Relaxed structures: Pn-3m Cu2O(110) on I-43m Li3NbO4(110)

2 cells of Cu2O(110) on 1 of Li3NbO4(110), with [1-1-1] along [1-1-1]; the film is strained by −1.4% and −1.4% in the plane and +2.5% along its normal. The learned potential PET-MAD placed the film on the substrate, for up to three pairs of terminations. DFT then relaxed up to 6 Å on each side of the interface, with the rest of the substrate held and the rest of the film rigid, and the same atoms of each slab alone.

The interface (64 Cu, 36 Li, 12 Nb and 80 O atoms), relaxed in r2SCAN+rVV10:
192
Lattice="7.2394 0 0 -2.4131 6.8254 0 0 0 56" pbc="T T F"
O 3.216 6.815 7.109
O 5.431 4.888 7.156
Li 6.671 1.458 7.256
Li 4.472 3.32 7.37
Nb 4.211 5.742 8.203
Li 4.392 0.556 8.504
O 5.565 2.392 8.506
O 3.159 4.171 8.493
Li -0.544 4.406 8.529
O 0.609 0.812 8.609
O 0.627 5.96 8.663
Li 1.978 2.725 8.831
Li 1.823 4.974 9.933
O 2.998 1.633 9.978
Nb -0.649 1.885 10.017
O 0.575 3.329 9.954
Li 4.117 3.282 10.039
O -1.812 5.27 9.975
Nb -0.34 6.806 9.953
O 3.213 6.784 9.96
O 0.531 0.796 11.335
O 5.476 2.506 11.385
Li 1.913 2.681 11.441
O 3.077 4.331 11.433
O 0.527 6.028 11.439
Li 4.148 0.908 11.609
Li -0.5 4.287 11.594
Nb 4.143 5.862 11.633
Li 4.315 3.306 12.839
Li 1.679 5.17 12.839
O 5.393 5.163 12.852
O 3.07 6.805 12.852
O 2.979 1.75 13.002
Li 6.505 1.757 13.015
O 0.657 3.392 13.002
Li -0.512 6.719 13.015
Nb 1.733 2.45 14.216
Li 4.315 0.83 14.268
Li -0.655 4.345 14.268
O 0.657 0.929 14.425
O 5.36 2.591 14.46
O 2.963 4.191 14.535
O 0.657 5.917 14.46
Li 4.315 6.102 14.453
Li 6.584 1.549 15.883
O 2.963 1.856 15.883
O 0.762 3.413 15.883
Nb 4.455 3.413 15.883
O 5.36 5.055 15.883
Nb 1.733 5.338 15.883
Li -0.734 6.724 15.883
O 2.979 6.738 15.883
O 2.963 4.191 17.23
O 0.657 0.929 17.34
O 5.36 2.591 17.305
O 0.657 5.917 17.305
Li 4.315 6.102 17.312
Li 4.315 0.83 17.497
Nb 1.733 2.45 17.549
Li -0.655 4.345 17.497
O 2.979 1.75 18.763
Li 6.505 1.757 18.75
O 0.657 3.392 18.763
Li -0.512 6.719 18.75
Li 4.315 3.306 18.926
Li 1.679 5.17 18.926
O 5.393 5.163 18.913
O 3.07 6.805 18.913
Nb 4.154 5.873 20.116
Li 4.169 0.924 20.177
Li -0.529 4.238 20.196
O 3.076 4.342 20.334
O 0.521 6.018 20.333
Li 1.892 2.674 20.352
O 0.53 0.784 20.453
O 5.492 2.482 20.458
Li 4.112 3.256 21.729
O 2.995 1.622 21.824
Li 1.748 4.964 21.764
O -1.834 5.234 21.753
Nb -0.364 6.811 21.804
O 3.197 6.781 21.82
Nb -0.649 1.897 21.889
O 0.598 3.315 21.86
O 0.582 0.769 23.144
Li 1.981 2.668 23.098
O 0.606 5.944 23.093
O 3.209 4.125 23.242
Li 4.289 0.685 23.251
Li -0.485 4.356 23.26
O 5.604 2.431 23.395
Nb 4.147 5.71 23.405
O -1.679 5.181 24.512
O 2.985 6.666 24.531
Li 4.746 3.458 24.968
Li 6.565 1.264 25.068
Cu -0.616 6.249 25.628
Cu 2.174 5.411 25.675
O 2.717 0.663 26.678
O 1.379 4.067 26.695
Cu 2.036 2.359 26.811
O 4.938 3.918 26.801
O 6.411 0.703 26.872
Cu -0.462 4.032 26.983
Cu 4.556 0.679 27.097
Cu 4.449 5.718 27.061
Cu 4.413 3.133 28.341
Cu 2.011 4.855 28.271
Cu -0.317 6.706 28.257
Cu -0.297 1.551 28.373
Cu 4.467 0.596 29.849
Cu -0.363 4.154 29.848
O 2.633 5.678 29.813
Cu 4.47 5.781 29.836
O -0.934 5.896 29.806
O 3.878 2.334 29.902
O 0.221 2.418 29.901
Cu 2.05 2.38 29.895
Cu -0.362 1.522 31.383
Cu 4.465 3.229 31.382
Cu 2.051 4.935 31.383
Cu -0.361 6.642 31.382
O 2.63 0.639 32.918
Cu 4.462 0.665 32.918
O 6.295 0.702 32.919
Cu 2.05 2.378 32.919
Cu -0.364 4.078 32.918
O 1.469 4.114 32.919
O 5.043 4.052 32.918
Cu 4.464 5.79 32.919
Cu -0.361 1.523 34.453
Cu 4.464 3.228 34.455
Cu 2.052 4.936 34.453
Cu -0.362 6.641 34.455
Cu 4.464 0.671 35.991
O 0.216 2.345 35.99
Cu 2.049 2.372 35.99
O 3.882 2.408 35.991
Cu -0.363 4.084 35.991
O -0.944 5.821 35.991
O 2.63 5.758 35.99
Cu 4.462 5.784 35.99
Cu -0.362 1.522 37.527
Cu 4.465 3.229 37.525
Cu 2.051 4.935 37.527
Cu -0.361 6.642 37.525
O 2.63 0.639 39.062
Cu 4.462 0.665 39.062
O 6.295 0.702 39.062
Cu 2.05 2.378 39.062
Cu -0.364 4.078 39.062
O 1.469 4.114 39.062
O 5.043 4.052 39.062
Cu 4.464 5.79 39.062
Cu -0.361 1.523 40.597
Cu 4.464 3.228 40.598
Cu 2.052 4.936 40.597
Cu -0.362 6.641 40.598
Cu 4.464 0.671 42.134
O 0.216 2.345 42.133
Cu 2.049 2.372 42.133
O 3.882 2.408 42.134
Cu -0.363 4.084 42.134
O -0.944 5.821 42.134
O 2.63 5.758 42.133
Cu 4.462 5.784 42.133
Cu -0.362 1.522 43.67
Cu 4.465 3.229 43.669
Cu 2.051 4.935 43.67
Cu -0.361 6.642 43.669
O 2.609 0.62 45.211
Cu 4.445 0.632 45.188
O 6.282 0.694 45.178
Cu 2.009 2.356 45.19
Cu -0.381 4.045 45.188
O 5.022 4.033 45.211
O 1.456 4.107 45.178
Cu 4.422 5.768 45.19
Cu -0.285 1.635 46.616
Cu 2.128 5.048 46.616
Cu 4.418 3.179 46.742
Cu -0.408 6.592 46.742
Cu 4.253 0.585 48.085
Cu 2.019 2.179 48.09
Cu -0.573 3.997 48.085
Cu 4.432 5.591 48.09
O 3.808 2.325 48.223
O -1.018 5.737 48.223
O 0.19 2.326 48.296
O 2.603 5.739 48.296
Cu 6.411 0.9 48.974
Cu 1.585 4.313 48.974

The strained slab of Pn-3m Cu2O(110) alone (64 Cu and 32 O atoms), relaxed in r2SCAN+rVV10:
96
Lattice="7.2394 0 0 -2.4131 6.8254 0 0 0 35.84" pbc="T T F"
Cu 2.024 5.368 6.548
Cu -0.446 6.261 6.551
O 6.581 0.765 6.964
O 4.695 4.002 6.96
Cu 4.421 5.795 7.011
Cu 4.788 0.792 7.154
Cu -0.751 3.995 7.153
O 2.964 0.841 7.314
O 1.072 3.94 7.319
Cu 2.02 2.392 7.422
Cu -0.289 1.458 8.613
Cu 4.338 3.307 8.611
Cu 2.269 0.042 8.888
Cu 1.794 4.729 8.886
Cu 4.486 0.692 10.233
O 0.175 2.33 10.183
Cu 2.032 2.384 10.218
O 3.889 2.435 10.184
Cu -0.419 4.073 10.236
O -0.96 5.833 10.195
O 2.615 5.757 10.195
Cu 4.447 5.796 10.204
Cu -0.377 1.528 11.728
Cu 4.45 3.235 11.727
Cu 2.036 4.94 11.728
Cu -0.376 6.648 11.727
O 2.615 0.645 13.263
Cu 4.448 0.671 13.263
O 6.28 0.707 13.264
Cu 2.036 2.383 13.264
Cu -0.379 4.084 13.263
O 1.454 4.12 13.264
O 5.028 4.057 13.263
Cu 4.449 5.796 13.264
Cu -0.376 1.528 14.798
Cu 4.449 3.234 14.8
Cu 2.037 4.941 14.798
Cu -0.377 6.647 14.8
Cu 4.449 0.677 16.335
O 0.202 2.351 16.335
Cu 2.034 2.377 16.335
O 3.867 2.413 16.336
Cu -0.377 4.089 16.335
O -0.959 5.826 16.336
O 2.615 5.764 16.335
Cu 4.448 5.79 16.335
Cu -0.377 1.528 17.871
Cu 4.45 3.235 17.87
Cu 2.036 4.94 17.871
Cu -0.376 6.648 17.87
O 2.615 0.645 19.406
Cu 4.448 0.671 19.406
O 6.28 0.707 19.407
Cu 2.036 2.383 19.407
Cu -0.379 4.084 19.406
O 1.454 4.12 19.407
O 5.028 4.057 19.406
Cu 4.449 5.796 19.407
Cu -0.376 1.528 20.942
Cu 4.449 3.234 20.943
Cu 2.037 4.941 20.942
Cu -0.377 6.647 20.943
Cu 4.449 0.677 22.479
O 0.202 2.351 22.478
Cu 2.034 2.377 22.478
O 3.867 2.413 22.479
Cu -0.377 4.089 22.479
O -0.959 5.826 22.479
O 2.615 5.764 22.478
Cu 4.448 5.79 22.478
Cu -0.377 1.528 24.015
Cu 4.45 3.235 24.013
Cu 2.036 4.94 24.015
Cu -0.376 6.648 24.013
Cu 4.431 0.638 25.533
O 6.267 0.7 25.522
Cu 1.994 2.361 25.535
Cu -0.395 4.051 25.533
O 1.441 4.112 25.522
Cu 4.408 5.774 25.535
O 2.595 0.625 25.555
O 5.008 4.038 25.555
Cu -0.299 1.641 26.96
Cu 2.114 5.053 26.96
Cu 4.404 3.185 27.086
Cu -0.422 6.597 27.086
Cu 4.239 0.59 28.43
Cu 2.004 2.184 28.435
Cu -0.587 4.003 28.43
Cu 4.418 5.597 28.435
O 0.175 2.332 28.641
O 3.794 2.33 28.567
O -1.032 5.743 28.567
O 2.588 5.745 28.641
Cu 6.396 0.905 29.318
Cu 1.57 4.318 29.318

The interface (64 Cu, 36 Li, 12 Nb and 80 O atoms), relaxed in r2SCAN+rVV10:
192
Lattice="7.2394 0 0 -2.4131 6.8254 0 0 0 56" pbc="T T F"
O 5.405 5.027 7.147
O 2.942 6.767 7.15
Li 4.503 3.428 7.359
Li 1.738 5.383 7.365
Nb 4.22 5.96 8.166
O 3.055 4.314 8.384
Li 4.36 0.784 8.626
Li -0.711 4.368 8.624
O 0.556 0.782 8.678
O 5.417 2.509 8.655
O 0.564 5.94 8.657
Li 1.964 2.77 8.818
O 5.59 0.005 9.991
O 2.963 1.64 9.961
Nb 6.552 1.913 10.002
O 0.563 3.337 9.96
Li 4.121 3.368 10.006
Li 1.801 5.006 10.008
O -1.857 5.27 9.991
Nb -0.377 6.813 10.001
O 0.553 0.779 11.358
O 5.502 2.503 11.444
O 3.07 4.341 11.431
O 0.528 6.02 11.445
Li 1.899 2.685 11.45
Li 4.177 0.93 11.632
Li -0.517 4.251 11.633
Nb 4.149 5.869 11.65
Li 4.315 3.306 12.858
Li 1.679 5.17 12.858
O 5.393 5.163 12.871
O 3.07 6.805 12.871
O 2.979 1.75 13.022
Li 6.505 1.757 13.034
O 0.657 3.392 13.022
Li -0.512 6.719 13.034
Nb 1.733 2.45 14.235
Li 4.315 0.83 14.288
Li -0.655 4.345 14.288
O 0.657 0.929 14.444
O 5.36 2.591 14.479
O 0.657 5.917 14.479
Li 4.315 6.102 14.472
O 2.963 4.191 14.554
Li 6.584 1.549 15.902
O 2.963 1.856 15.902
O 0.762 3.413 15.902
Nb 4.455 3.413 15.902
O 5.36 5.055 15.902
Nb 1.733 5.338 15.902
Li -0.734 6.724 15.902
O 2.979 6.738 15.902
O 2.963 4.191 17.25
O 5.36 2.591 17.324
O 0.657 5.917 17.324
Li 4.315 6.102 17.331
O 0.657 0.929 17.359
Li 4.315 0.83 17.516
Li -0.655 4.345 17.516
Nb 1.733 2.45 17.569
O 2.979 1.75 18.782
Li 6.505 1.757 18.769
O 0.657 3.392 18.782
Li -0.512 6.719 18.769
Li 4.315 3.306 18.945
Li 1.679 5.17 18.945
O 5.393 5.163 18.933
O 3.07 6.805 18.933
Nb 4.16 5.876 20.142
Li 4.166 0.927 20.189
Li -0.517 4.256 20.184
O 5.499 2.502 20.375
Li 1.903 2.691 20.381
O 3.07 4.356 20.379
O 0.513 6.034 20.388
O 0.535 0.784 20.451
O 5.562 0.008 21.824
Nb -0.685 1.936 21.828
Li 4.103 3.343 21.826
Li 1.752 4.998 21.805
O 5.369 5.275 21.808
O 2.942 1.655 21.886
O 0.561 3.354 21.862
Nb -0.386 6.821 21.852
O 0.538 0.8 23.11
Li 1.898 2.723 23.143
Li 4.281 0.843 23.228
O 5.419 2.543 23.172
Li -0.682 4.356 23.184
O 0.564 5.952 23.194
O 3.056 4.343 23.373
Nb 4.095 5.938 23.505
O 5.361 0.031 24.61
O -1.808 5.125 24.564
Li 4.616 3.381 24.705
Li 1.735 5.194 24.763
Cu -0.866 6.115 25.77
Cu 6.046 1.257 26.159
O 1.583 3.813 26.216
O 5.23 3.051 26.503
Cu -0.209 3.532 26.538
Cu 1.98 2.059 26.614
O 2.521 0.327 26.91
Cu 4.596 4.731 27.135
O 3.718 6.358 27.178
Cu 1.881 6.699 27.222
Cu 2.02 4.25 28
Cu 4.611 2.386 28.148
Cu -0.421 6.067 28.35
Cu 6.831 0.567 28.508
O 3.966 1.624 29.721
O 2.545 4.863 29.696
O 0.303 1.615 29.831
Cu 2.135 1.621 29.818
Cu -0.344 3.32 29.792
Cu 4.398 4.913 29.793
O -0.989 5.025 29.775
Cu 2.02 6.647 29.825
Cu 6.879 0.719 31.292
Cu 4.467 2.426 31.29
Cu 2.053 4.132 31.292
Cu -0.359 5.839 31.29
Cu 2.053 1.575 32.827
O 5.045 3.249 32.826
Cu -0.362 3.275 32.827
O 1.471 3.311 32.827
Cu 4.466 4.988 32.827
O 0.219 6.662 32.826
Cu 2.051 6.688 32.827
O 3.884 6.724 32.827
Cu 6.88 0.72 34.362
Cu 4.466 2.425 34.363
Cu 2.054 4.133 34.362
Cu -0.36 5.838 34.363
O 0.219 1.543 35.898
Cu 2.051 1.569 35.898
O 3.884 1.605 35.899
Cu -0.361 3.281 35.899
O -0.942 5.018 35.899
O 2.632 4.955 35.898
Cu 4.464 4.982 35.898
Cu 2.053 6.694 35.899
Cu 6.879 0.719 37.435
Cu 4.467 2.426 37.433
Cu 2.053 4.132 37.435
Cu -0.359 5.839 37.433
Cu 2.053 1.575 38.971
O 5.045 3.249 38.97
Cu -0.362 3.275 38.97
O 1.471 3.311 38.971
Cu 4.466 4.988 38.971
O 0.219 6.662 38.97
Cu 2.051 6.688 38.97
O 3.884 6.724 38.971
Cu 6.88 0.72 40.505
Cu 4.466 2.425 40.506
Cu 2.054 4.133 40.505
Cu -0.36 5.838 40.506
O 0.219 1.543 42.041
Cu 2.051 1.569 42.042
O 3.884 1.605 42.042
Cu -0.361 3.281 42.042
O -0.942 5.018 42.042
O 2.632 4.955 42.041
Cu 4.464 4.982 42.042
Cu 2.053 6.694 42.042
Cu 6.879 0.719 43.578
Cu 4.467 2.426 43.577
Cu 2.053 4.132 43.578
Cu -0.359 5.839 43.577
Cu 2.011 1.553 45.098
Cu -0.379 3.242 45.096
O 5.024 3.23 45.119
O 1.458 3.304 45.086
Cu 4.424 4.965 45.098
O 0.198 6.643 45.119
Cu 2.034 6.655 45.096
O 3.871 6.717 45.086
Cu -0.283 0.832 46.524
Cu 2.13 4.245 46.524
Cu 4.42 2.376 46.65
Cu -0.406 5.789 46.65
Cu 2.021 1.376 47.998
Cu -0.571 3.194 47.993
Cu 4.434 4.788 47.998
Cu 1.842 6.607 47.993
O 3.81 1.522 48.131
O -1.016 4.935 48.131
O 0.192 1.524 48.204
O 2.605 4.936 48.204
Cu 6.413 0.097 48.882
Cu 1.587 3.51 48.882
